Relaxed structures from a DFT study of Rh(CH3C(O)CHC(CH2)O)(acac) adsorbed on Si-terminated MnP-type RhSi(011) (axes b < a < c)

They can include metastable forms and reference structures, such as a clean host or a free molecule. Learned potentials proposed many of the starting structures, and made any amorphous part.

A slab (C10H13O4Rh49Si48), relaxed in rev-vdW-DF2 with the first 48 atoms held:
124
Lattice="13.2151 0 0 -5.5688 11.9845 0 0 0 25" pbc="T T F"
Si 12.645 1.027 6
Si 5.431 1.414 6
Si 7.949 4.023 6
Si 0.735 4.41 6
Si 3.253 7.019 6
Si 9.255 7.406 6
Si -1.443 10.016 6
Si 4.559 10.403 6
Rh 10.353 0.718 6.726
Rh 1.421 2.201 6.726
Rh 5.657 3.714 6.726
Rh 9.94 5.197 6.726
Rh 0.961 6.71 6.726
Rh 5.244 8.194 6.726
Rh -3.735 9.707 6.726
Rh 0.548 11.19 6.726
Rh 3.475 0.243 6.992
Rh 7.711 1.756 6.992
Rh -1.221 3.239 6.992
Rh 3.015 4.752 6.992
Rh 7.298 6.235 6.992
Rh -1.681 7.748 6.992
Rh 2.602 9.231 6.992
Rh 6.838 10.744 6.992
Si 3.701 2.543 7.718
Si 9.702 2.93 7.718
Si -0.995 5.539 7.718
Si 5.006 5.926 7.718
Si 7.524 8.535 7.718
Si 0.31 8.922 7.718
Si 2.828 11.531 7.718
Si -4.386 11.918 7.718
Si 0.161 2.173 8.795
Si 6.162 2.559 8.795
Si 8.68 5.169 8.795
Si 1.466 5.556 8.795
Si 3.984 8.165 8.795
Si -3.23 8.552 8.795
Si -0.712 11.161 8.795
Si 5.289 11.548 8.795
Rh 6.848 0.35 9.521
Rh 11.084 1.863 9.521
Rh 2.152 3.346 9.521
Rh 6.388 4.859 9.521
Rh -2.544 6.343 9.521
Rh 1.692 7.856 9.521
Rh 5.975 9.339 9.521
Rh -3.004 10.852 9.521
Rh 4.227 1.394 9.737
Rh 8.445 2.922 9.711
Rh 3.754 5.935 9.748
Rh 8.05 7.389 9.728
Rh -0.953 8.919 9.724
Rh 3.35 10.367 9.715
Rh 7.568 11.911 9.745
Rh -0.45 4.421 9.791
Si 9.129 0.698 10.448
Si 1.938 1.075 10.481
Si 4.432 3.702 10.464
Si 10.451 4.063 10.502
Si -0.276 6.733 10.492
Si 5.774 7.077 10.488
Si 8.252 9.698 10.49
Si 1.053 10.07 10.498
Si 7.01 3.787 11.648
Si 9.438 6.444 11.649
Si 2.216 6.782 11.648
Si 4.733 9.438 11.596
Si 5.644 0.418 11.714
Si 11.692 0.808 11.673
Si 0.892 3.414 11.674
Si -2.365 9.769 11.67
Rh 7.71 1.57 12.162
Rh 3.01 4.549 12.221
Rh 2.422 9.152 12.233
Rh 6.813 10.569 12.247
Rh 3.319 0.151 12.259
Rh -1.417 3.131 12.324
Rh 7.123 6.176 12.269
Rh -1.659 7.554 12.26
Rh 4.441 7.145 12.431
Rh 0.716 1.151 12.505
Rh 5.021 2.626 12.486
Rh 9.215 4.159 12.511
Rh 0.307 5.54 12.522
Rh 8.85 8.607 12.488
Rh -0.147 10.135 12.506
Rh 4.116 11.608 12.475
Si 2.725 2.323 13.036
Si 5.23 4.951 13.002
Si -2.013 5.347 13.037
Si -4.167 10.913 13.038
Si 9.878 1.921 13.062
Si 0.545 7.944 13.271
Si 6.657 8.273 13.256
Si 1.843 11.335 13.283
Rh 4.833 9.28 14.018
C 0.567 5.334 14.764
O 1.141 7.637 14.86
H 0.888 4.313 14.994
O 1.745 11.67 14.968
H 12.015 0.739 15.069
H 6.373 2.187 15.051
H -0.438 5.546 15.147
C 1.508 6.363 15.115
O 4.349 10.821 15.356
O 3.798 8.197 15.478
C 2.768 6.077 15.647
C 7.757 0.72 15.68
H 6.015 6.831 15.81
C 3.864 6.958 15.775
C 4.592 11.973 15.789
H 2.936 5.036 15.923
C 11.577 0.418 16.034
C 9.075 0.904 16.043
C 6.703 1.722 16.004
H 5.199 5.322 16.339
H 5.822 1.216 16.427
C 5.153 6.42 16.353
H 6.6 11.547 16.386
H 9.308 1.814 16.597
H 11.646 1.258 16.737
H 7.058 2.505 16.685
H 5.23 6.759 17.399

A slab (C10H13O4Rh49Si48), relaxed in rev-vdW-DF2 with the first 48 atoms held:
124
Lattice="13.2151 0 0 -5.5688 11.9845 0 0 0 25" pbc="T T F"
Si 12.645 1.027 6
Si 5.431 1.414 6
Si 7.949 4.023 6
Si 0.735 4.41 6
Si 3.253 7.019 6
Si 9.255 7.406 6
Si -1.443 10.016 6
Si 4.559 10.403 6
Rh 10.353 0.718 6.726
Rh 1.421 2.201 6.726
Rh 5.657 3.714 6.726
Rh 9.94 5.197 6.726
Rh 0.961 6.71 6.726
Rh 5.244 8.194 6.726
Rh -3.735 9.707 6.726
Rh 0.548 11.19 6.726
Rh 3.475 0.243 6.992
Rh 7.711 1.756 6.992
Rh -1.221 3.239 6.992
Rh 3.015 4.752 6.992
Rh 7.298 6.235 6.992
Rh -1.681 7.748 6.992
Rh 2.602 9.231 6.992
Rh 6.838 10.744 6.992
Si 3.701 2.543 7.718
Si 9.702 2.93 7.718
Si -0.995 5.539 7.718
Si 5.006 5.926 7.718
Si 7.524 8.535 7.718
Si 0.31 8.922 7.718
Si 2.828 11.531 7.718
Si -4.386 11.918 7.718
Si 0.161 2.173 8.795
Si 6.162 2.559 8.795
Si 8.68 5.169 8.795
Si 1.466 5.556 8.795
Si 3.984 8.165 8.795
Si -3.23 8.552 8.795
Si -0.712 11.161 8.795
Si 5.289 11.548 8.795
Rh 6.848 0.35 9.521
Rh 11.084 1.863 9.521
Rh 2.152 3.346 9.521
Rh 6.388 4.859 9.521
Rh -2.544 6.343 9.521
Rh 1.692 7.856 9.521
Rh 5.975 9.339 9.521
Rh -3.004 10.852 9.521
Rh 4.232 1.409 9.73
Rh 8.427 2.913 9.729
Rh -0.466 4.395 9.716
Rh 3.742 5.918 9.722
Rh 8.052 7.388 9.742
Rh -0.951 8.91 9.741
Rh 3.351 10.384 9.725
Rh 7.566 11.915 9.734
Si 9.133 0.706 10.5
Si 1.926 1.102 10.477
Si 4.412 3.72 10.503
Si 10.442 4.08 10.462
Si -0.274 6.691 10.486
Si 5.775 7.065 10.463
Si 8.252 9.705 10.489
Si 1.058 10.067 10.472
Si 5.615 0.422 11.621
Si 6.981 3.785 11.592
Si 2.291 6.747 11.647
Si 11.672 0.816 11.708
Si 0.984 3.44 11.724
Si 9.43 6.465 11.672
Si 4.753 9.501 11.662
Si -2.386 9.774 11.667
Rh 3.3 0.159 12.196
Rh -1.377 3.178 12.189
Rh 2.439 9.159 12.237
Rh 7.71 1.547 12.268
Rh 3.077 4.553 12.272
Rh 7.135 6.152 12.263
Rh -1.686 7.556 12.271
Rh 6.849 10.58 12.268
Rh 5.042 2.542 12.422
Rh 4.505 7.199 12.391
Rh 0.712 1.178 12.48
Rh 9.21 4.141 12.497
Rh 0.322 5.619 12.51
Rh 8.848 8.646 12.511
Rh -0.154 10.156 12.499
Rh 4.149 11.649 12.517
Si 0.547 7.932 13.039
Si 6.533 8.322 13.015
Si -1.996 5.299 13.055
Si -4.135 10.962 13.065
Si 1.847 11.326 13.066
Si 9.958 1.976 13.279
Si 2.756 2.308 13.291
Si 5.014 5.223 13.553
Rh 6.725 3.803 13.945
O 10.209 1.967 14.98
H -0.373 2.351 15.091
O 4.74 5.935 15.12
H 9.082 6.56 15.095
C 2.979 2.073 15.241
H 3.429 1.072 15.316
O 5.146 3.012 15.424
O 8.178 3.818 15.439
C 3.907 3.151 15.637
H 2 2.111 15.737
C 10.893 2.821 15.743
H 2.676 7.472 15.761
C 9.097 4.572 15.857
C -0.934 2.376 16.048
C 3.739 5.637 15.957
C 8.838 6.037 16.039
C 10.402 4.039 16.155
C 3.302 4.362 16.166
H 7.77 6.206 16.237
H 12.271 1.345 16.434
C 3.101 6.842 16.562
H 2.372 4.239 16.725
H -2.137 4.671 16.732
H -0.424 3.042 16.755
H 9.46 6.47 16.834
H 3.867 7.451 17.068
H 2.315 6.577 17.279

A slab (C10H13O4Rh49Si48), relaxed in rev-vdW-DF2 with the first 48 atoms held:
124
Lattice="13.2151 0 0 -5.5688 11.9845 0 0 0 25" pbc="T T F"
Si 12.645 1.027 6
Si 5.431 1.414 6
Si 7.949 4.023 6
Si 0.735 4.41 6
Si 3.253 7.019 6
Si 9.255 7.406 6
Si -1.443 10.016 6
Si 4.559 10.403 6
Rh 10.353 0.718 6.726
Rh 1.421 2.201 6.726
Rh 5.657 3.714 6.726
Rh 9.94 5.197 6.726
Rh 0.961 6.71 6.726
Rh 5.244 8.194 6.726
Rh -3.735 9.707 6.726
Rh 0.548 11.19 6.726
Rh 3.475 0.243 6.992
Rh 7.711 1.756 6.992
Rh -1.221 3.239 6.992
Rh 3.015 4.752 6.992
Rh 7.298 6.235 6.992
Rh -1.681 7.748 6.992
Rh 2.602 9.231 6.992
Rh 6.838 10.744 6.992
Si 3.701 2.543 7.718
Si 9.702 2.93 7.718
Si -0.995 5.539 7.718
Si 5.006 5.926 7.718
Si 7.524 8.535 7.718
Si 0.31 8.922 7.718
Si 2.828 11.531 7.718
Si -4.386 11.918 7.718
Si 0.161 2.173 8.795
Si 6.162 2.559 8.795
Si 8.68 5.169 8.795
Si 1.466 5.556 8.795
Si 3.984 8.165 8.795
Si -3.23 8.552 8.795
Si -0.712 11.161 8.795
Si 5.289 11.548 8.795
Rh 6.848 0.35 9.521
Rh 11.084 1.863 9.521
Rh 2.152 3.346 9.521
Rh 6.388 4.859 9.521
Rh -2.544 6.343 9.521
Rh 1.692 7.856 9.521
Rh 5.975 9.339 9.521
Rh -3.004 10.852 9.521
Rh 4.23 1.412 9.738
Rh 8.421 2.91 9.713
Rh 3.741 5.916 9.725
Rh 8.054 7.39 9.737
Rh -0.953 8.913 9.735
Rh 3.351 10.388 9.73
Rh 7.566 11.915 9.731
Rh -0.462 4.39 9.762
Si 9.128 0.71 10.487
Si 1.917 1.105 10.486
Si 4.403 3.718 10.511
Si 10.471 4.072 10.458
Si -0.288 6.709 10.474
Si 5.774 7.065 10.457
Si 8.255 9.703 10.484
Si 1.056 10.065 10.473
Si 5.603 0.417 11.624
Si 6.952 3.769 11.576
Si 11.676 0.824 11.695
Si 0.978 3.425 11.738
Si 9.455 6.44 11.685
Si 2.284 6.745 11.652
Si 4.747 9.482 11.661
Si -2.389 9.773 11.664
Rh 3.292 0.158 12.199
Rh 7.143 6.141 12.23
Rh 2.432 9.146 12.236
Rh 6.846 10.575 12.25
Rh 7.694 1.537 12.259
Rh 3.067 4.548 12.282
Rh -1.687 7.569 12.264
Rh 5.049 2.55 12.441
Rh -1.39 3.176 12.354
Rh 9.184 4.118 12.365
Rh 4.503 7.183 12.388
Rh 0.716 1.176 12.503
Rh 0.302 5.604 12.457
Rh 8.848 8.633 12.505
Rh -0.157 10.151 12.497
Rh 4.139 11.631 12.492
Si 0.533 7.912 13.043
Si 6.536 8.307 12.996
Si -4.143 10.944 13.066
Si 1.839 11.315 13.06
Si 9.913 1.944 13.227
Si -2.029 5.342 13.186
Si 2.772 2.3 13.315
Si 5.013 5.21 13.556
Rh 6.778 3.862 13.93
C 11.438 3.174 14.608
O 10.455 2.16 14.808
H -0.148 1.818 15.017
C 10.942 4.586 15.018
O 8.584 4.138 15.094
O 4.731 5.919 15.116
H 9.001 6.922 15.133
C 3.103 2.017 15.25
H 0.28 3.551 15.175
H 3.586 1.03 15.269
C -0.51 2.804 15.346
O 5.257 3.005 15.429
C 9.549 4.89 15.382
C 4.016 3.107 15.656
H -1.56 5.088 15.69
H 2.15 2.004 15.795
H 2.628 7.375 15.822
C 3.769 5.584 15.987
C 9.265 6.244 15.969
C 3.389 4.295 16.214
H -0.736 2.751 16.43
H -3.09 6.672 16.498
H 8.389 6.185 16.629
C 3.106 6.767 16.61
H 2.486 4.137 16.807
H 3.865 7.408 17.085
H 2.358 6.474 17.356

A slab (C10H13O4Rh49Si48), relaxed in rev-vdW-DF2 with the first 48 atoms held:
124
Lattice="13.2151 0 0 -5.5688 11.9845 0 0 0 25" pbc="T T F"
Si 12.645 1.027 6
Si 5.431 1.414 6
Si 7.949 4.023 6
Si 0.735 4.41 6
Si 3.253 7.019 6
Si 9.255 7.406 6
Si -1.443 10.016 6
Si 4.559 10.403 6
Rh 10.353 0.718 6.726
Rh 1.421 2.201 6.726
Rh 5.657 3.714 6.726
Rh 9.94 5.197 6.726
Rh 0.961 6.71 6.726
Rh 5.244 8.194 6.726
Rh -3.735 9.707 6.726
Rh 0.548 11.19 6.726
Rh 3.475 0.243 6.992
Rh 7.711 1.756 6.992
Rh -1.221 3.239 6.992
Rh 3.015 4.752 6.992
Rh 7.298 6.235 6.992
Rh -1.681 7.748 6.992
Rh 2.602 9.231 6.992
Rh 6.838 10.744 6.992
Si 3.701 2.543 7.718
Si 9.702 2.93 7.718
Si -0.995 5.539 7.718
Si 5.006 5.926 7.718
Si 7.524 8.535 7.718
Si 0.31 8.922 7.718
Si 2.828 11.531 7.718
Si -4.386 11.918 7.718
Si 0.161 2.173 8.795
Si 6.162 2.559 8.795
Si 8.68 5.169 8.795
Si 1.466 5.556 8.795
Si 3.984 8.165 8.795
Si -3.23 8.552 8.795
Si -0.712 11.161 8.795
Si 5.289 11.548 8.795
Rh 6.848 0.35 9.521
Rh 11.084 1.863 9.521
Rh 2.152 3.346 9.521
Rh 6.388 4.859 9.521
Rh -2.544 6.343 9.521
Rh 1.692 7.856 9.521
Rh 5.975 9.339 9.521
Rh -3.004 10.852 9.521
Rh 4.228 1.409 9.737
Rh 8.432 2.917 9.728
Rh -0.469 4.394 9.734
Rh 3.737 5.911 9.72
Rh 8.057 7.39 9.725
Rh -0.953 8.914 9.742
Rh 3.356 10.382 9.722
Rh 7.566 11.909 9.721
Si 5.788 7.074 10.449
Si 9.144 0.697 10.472
Si 1.925 1.098 10.489
Si 4.41 3.724 10.541
Si 10.438 4.08 10.498
Si -0.278 6.693 10.484
Si 8.243 9.701 10.492
Si 1.059 10.062 10.459
Si 5.583 0.409 11.611
Si 6.986 3.798 11.595
Si 2.281 6.725 11.641
Si 11.719 0.802 11.67
Si 1.004 3.457 11.728
Si 9.422 6.463 11.666
Si 4.793 9.458 11.69
Si -2.41 9.782 11.678
Rh 3.282 0.156 12.244
Rh 7.703 1.538 12.219
Rh 7.128 6.151 12.209
Rh 2.442 9.144 12.211
Rh 6.847 10.586 12.249
Rh -1.378 3.178 12.254
Rh 3.108 4.57 12.342
Rh 4.488 7.175 12.332
Rh -1.69 7.571 12.263
Rh 5.037 2.51 12.434
Rh 0.724 1.194 12.485
Rh 0.312 5.622 12.513
Rh 8.81 8.622 12.495
Rh -0.16 10.145 12.489
Rh 4.154 11.631 12.512
Rh 9.229 4.168 12.578
Si 0.553 7.932 13.032
Si 1.85 11.304 13.006
Si 9.944 1.956 13.059
Si -1.999 5.345 13.067
Si -4.169 10.941 13.071
Si 6.485 8.319 13.23
Si 2.765 2.348 13.292
Si 5.143 5.301 13.593
Rh 6.755 3.742 13.938
O 2.635 2.341 15.006
O 5.388 2.464 14.984
C 5.975 8.309 15.136
O 5.288 6.016 15.214
H 4.914 8.589 15.182
C 6.233 6.913 15.521
H 7.298 0.7 15.676
O 7.732 4.22 15.724
H 6.608 9.03 15.669
H 1.011 0.379 15.754
C 2.868 1.402 15.918
C 5.37 1.566 15.874
C 7.455 6.579 16.095
C 4.127 1.001 16.308
C 8.078 5.318 16.262
H 10.2 5.198 16.429
C 1.629 0.848 16.54
C 6.664 1.114 16.48
H 8.035 7.429 16.46
H 7.205 1.988 16.874
H 1.028 1.673 16.954
H 4.178 0.231 17.077
C 9.328 5.247 17.104
H 1.845 0.115 17.326
H 6.527 0.362 17.266
H 9.325 4.32 17.693
H 9.445 6.113 17.768
